Relaxed crystal structures

Ti2Ta3Au2 (I4/mmm), relaxed in r2SCAN:
{"group": "I4/mmm", "cell": {"a": 3.319, "c": 21.99}, "sites": [["Ta", "2a", 0, 0, 0], ["Ta", "4e", 0, 0, 0.4278], ["Ti", "4e", 0, 0, 0.1479], ["Au", "4e", 0, 0, 0.2886]]}

Ti2TaAu2N2 (P63/mmc), relaxed in r2SCAN:
{"group": "P6_3/mmc", "cell": {"a": 2.987, "c": 23.889}, "sites": [["Au", "4f", "1/3", "2/3", 0.0509], ["Ti", "4e", 0, 0, 0.1417], ["N", "4f", "1/3", "2/3", 0.1933], ["Ta", "2d", "1/3", "2/3", 0.75]]}

Ti2TaAu2N2 (R-3m), relaxed in r2SCAN:
{"group": "R-3m", "cell": {"a": 3.033, "c": 34.886}, "sites": [["Ta", "3a", 0, 0, 0], ["N", "6c", 0, 0, 0.2961], ["Ti", "6c", 0, 0, 0.4035], ["Au", "6c", 0, 0, 0.201]]}

Au3Ti8N6 (R3m), relaxed in r2SCAN:
{"group": "R3m", "cell": {"a": 3.003, "c": 76.855}, "sites": [["Au", "3a", 0, 0, 0], ["Ti", "3a", 0, 0, 0.6961], ["N", "3a", 0, 0, 0.3773], ["Ti", "3a", 0, 0, 0.0597], ["N", "3a", 0, 0, 0.7426], ["Ti", "3a", 0, 0, 0.4255], ["N", "3a", 0, 0, 0.1079], ["Ti", "3a", 0, 0, 0.7891], ["Au", "3a", 0, 0, 0.4842], ["Ti", "3a", 0, 0, 0.6372], ["N", "3a", 0, 0, 0.2894], ["Ti", "3a", 0, 0, 0.9402], ["N", "3a", 0, 0, 0.5907], ["Ti", "3a", 0, 0, 0.2412], ["N", "3a", 0, 0, 0.8921], ["Ti", "3a", 0, 0, 0.5442], ["Au", "3a", 0, 0, 0.1824]]}

Au3Ti8N6 (R-3m), no spin, relaxed in r2SCAN:
{"group": "R-3m", "cell": {"a": 3.008, "c": 76.653}, "sites": [["Au", "3a", 0, 0, 0], ["Ti", "6c", 0, 0, 0.3627], ["N", "6c", 0, 0, 0.7106], ["Ti", "6c", 0, 0, 0.0597], ["N", "6c", 0, 0, 0.4093], ["Ti", "6c", 0, 0, 0.7589], ["N", "6c", 0, 0, 0.1079], ["Ti", "6c", 0, 0, 0.4559], ["Au", "6c", 0, 0, 0.8176]]}

Au3Ti7N5 (P3m1), relaxed in r2SCAN:
{"group": "P3m1", "cell": {"a": 3.024, "c": 22.939}, "sites": [["Au", "1a", 0, 0, 0], ["Ti", "1b", "1/3", "2/3", 0.0982], ["N", "1c", "2/3", "1/3", 0.1467], ["Ti", "1a", 0, 0, 0.1991], ["N", "1b", "1/3", "2/3", 0.2533], ["Ti", "1c", "2/3", "1/3", 0.3075], ["N", "1a", 0, 0, 0.3601], ["Ti", "1b", "1/3", "2/3", 0.4085], ["Au", "1c", "2/3", "1/3", 0.5027], ["Au", "1a", 0, 0, 0.6068], ["Ti", "1b", "1/3", "2/3", 0.7007], ["N", "1c", "2/3", "1/3", 0.7467], ["Ti", "1a", 0, 0, 0.8018], ["N", "1b", "1/3", "2/3", 0.856], ["Ti", "1c", "2/3", "1/3", 0.9024]]}

Au4Ti10N7 (P-3m1), no spin, relaxed in r2SCAN:
{"group": "P-3m1", "cell": {"a": 3.012, "c": 32.279}, "sites": [["N", "1a", 0, 0, 0], ["Ti", "2d", "1/3", "2/3", 0.035], ["Au", "2d", "1/3", "2/3", 0.8954], ["Ti", "2c", 0, 0, 0.1744], ["N", "2d", "1/3", "2/3", 0.2089], ["Ti", "2d", "1/3", "2/3", 0.7537], ["N", "2c", 0, 0, 0.2849], ["Ti", "2d", "1/3", "2/3", 0.3233], ["N", "2d", "1/3", "2/3", 0.6392], ["Ti", "2c", 0, 0, 0.3954], ["Au", "2d", "1/3", "2/3", 0.4627]]}

Au4Ti11N8 (R-3m), relaxed in PBEsol:
{"group": "R-3m", "cell": {"a": 2.989, "c": 103.461}, "sites": [["Ti", "3a", 0, 0, 0], ["N", "6c", 0, 0, 0.3454], ["Ti", "6c", 0, 0, 0.6889], ["Au", "6c", 0, 0, 0.0439], ["Ti", "6c", 0, 0, 0.399], ["N", "6c", 0, 0, 0.743], ["Ti", "6c", 0, 0, 0.088], ["N", "6c", 0, 0, 0.4333], ["Ti", "6c", 0, 0, 0.7786], ["N", "6c", 0, 0, 0.1235], ["Ti", "6c", 0, 0, 0.4675], ["Au", "6c", 0, 0, 0.8219]]}

Au4Ti11N8 (R-3m), relaxed in r2SCAN:
{"group": "R-3m", "cell": {"a": 3.017, "c": 103.853}, "sites": [["Ti", "3a", 0, 0, 0], ["N", "6c", 0, 0, 0.3454], ["Ti", "6c", 0, 0, 0.689], ["Au", "6c", 0, 0, 0.0439], ["Ti", "6c", 0, 0, 0.3989], ["N", "6c", 0, 0, 0.743], ["Ti", "6c", 0, 0, 0.0879], ["N", "6c", 0, 0, 0.4332], ["Ti", "6c", 0, 0, 0.7785], ["N", "6c", 0, 0, 0.1235], ["Ti", "6c", 0, 0, 0.4675], ["Au", "6c", 0, 0, 0.8218]]}

TiW2Au (P4/nmm), relaxed in r2SCAN:
{"group": "P4/nmm", "origin": 2, "cell": {"a": 3.164, "c": 26.285}, "sites": [["W", "2c", 0.25, 0.25, 0.0306], ["W", "2c", 0.25, 0.25, 0.9103], ["W", "2c", 0.25, 0.25, 0.1513], ["W", "2c", 0.25, 0.25, 0.79], ["Ti", "2c", 0.25, 0.25, 0.2702], ["Au", "2c", 0.25, 0.25, 0.6689], ["Ti", "2c", 0.25, 0.25, 0.4027], ["Au", "2c", 0.25, 0.25, 0.5356]]}

TiW2Au (P4/nmm), no spin, relaxed in r2SCAN:
{"group": "P4/nmm", "origin": 2, "cell": {"a": 3.166, "c": 26.146}, "sites": [["W", "2c", 0.25, 0.25, 0.0307], ["W", "2c", 0.25, 0.25, 0.9097], ["W", "2c", 0.25, 0.25, 0.1522], ["W", "2c", 0.25, 0.25, 0.7888], ["Ti", "2c", 0.25, 0.25, 0.272], ["Au", "2c", 0.25, 0.25, 0.6668], ["Ti", "2c", 0.25, 0.25, 0.4044], ["Au", "2c", 0.25, 0.25, 0.536]]}
